Relaxed structures: P2/c ZnWO4(010) on P41212 TeO2(101)

2 cells of ZnWO4(010) on 1 of TeO2(101), with [001] along [010]; the film is strained by −2.5% and −3.9% in the plane and +3.8% along its normal. The learned potential PET-MAD placed the film on the substrate, for up to three pairs of terminations. DFT then relaxed up to 6 Å on each side of the interface, with the rest of the substrate held and the rest of the film rigid, and the same atoms of each slab alone.

The strained slab of P2/c ZnWO4(010) alone (64 O, 16 W and 16 Zn atoms), relaxed in r2SCAN+rVV10:
96
Lattice="4.7759 0 0 0 8.9761 0 0 0 35.84" pbc="T T F"
O 0.837 1.018 6.84
O 3.858 3.317 6.84
O 0.837 5.506 6.84
O 3.858 7.805 6.84
Zn 2.347 2.167 7.315
Zn 2.347 6.655 7.315
W 4.736 4.411 7.941
W 4.736 8.899 7.941
O 3.261 0.95 8.495
O 1.434 3.385 8.496
O 3.261 5.438 8.495
O 1.434 7.872 8.496
O 0.847 0.934 9.652
O 3.849 3.401 9.651
O 0.846 5.423 9.652
O 3.849 7.889 9.651
W 2.348 4.412 10.153
W 2.348 8.9 10.153
Zn 4.736 2.169 10.968
Zn 4.737 6.657 10.968
O 3.098 1.072 11.294
O 1.6 3.263 11.295
O 3.098 5.56 11.294
O 1.6 7.751 11.295
O 0.7 1.064 12.745
O 4 3.269 12.743
O 0.7 5.552 12.745
O 4 7.757 12.743
Zn 2.346 2.172 13.043
Zn 2.346 6.66 13.043
W 4.735 4.413 13.905
W 4.735 8.901 13.905
O 3.22 0.943 14.372
O 1.474 3.395 14.377
O 3.22 5.431 14.372
O 1.474 7.883 14.377
O 0.832 0.944 15.566
O 3.862 3.397 15.563
O 0.832 5.432 15.566
O 3.862 7.885 15.563
W 2.346 4.413 16.035
W 2.346 8.901 16.035
Zn 4.735 2.171 16.896
Zn 4.735 6.66 16.896
O 3.088 1.066 17.193
O 1.613 3.271 17.197
O 3.088 5.554 17.193
O 1.613 7.759 17.197
O 0.7 1.064 18.648
O 4 3.269 18.646
O 0.7 5.552 18.648
O 4 7.757 18.646
Zn 2.346 2.172 18.945
Zn 2.346 6.66 18.945
W 4.735 4.413 19.807
W 4.735 8.901 19.807
O 3.22 0.943 20.275
O 1.474 3.395 20.28
O 3.22 5.431 20.275
O 1.474 7.883 20.28
O 0.832 0.944 21.469
O 3.862 3.397 21.466
O 0.832 5.432 21.469
O 3.862 7.885 21.466
W 2.346 4.413 21.938
W 2.346 8.901 21.938
Zn 4.735 2.171 22.799
Zn 4.735 6.66 22.799
O 3.088 1.066 23.096
O 1.613 3.271 23.1
O 3.088 5.554 23.096
O 1.613 7.759 23.1
O 0.708 1.073 24.541
O 3.988 3.261 24.541
O 0.708 5.561 24.541
O 3.988 7.749 24.541
Zn 2.345 2.171 24.866
Zn 2.345 6.659 24.866
W 4.735 4.413 25.68
W 4.735 8.901 25.68
O 3.237 0.938 26.18
O 1.454 3.397 26.184
O 3.237 5.426 26.18
O 1.454 7.886 26.184
O 0.876 0.952 27.343
O 3.816 3.386 27.343
O 0.876 5.44 27.343
O 3.816 7.874 27.343
W 2.347 4.414 27.902
W 2.347 8.902 27.902
Zn 4.735 2.169 28.516
Zn 4.735 6.657 28.516
O 3.236 1.014 29
O 1.461 3.324 29
O 3.236 5.502 29
O 1.461 7.812 29
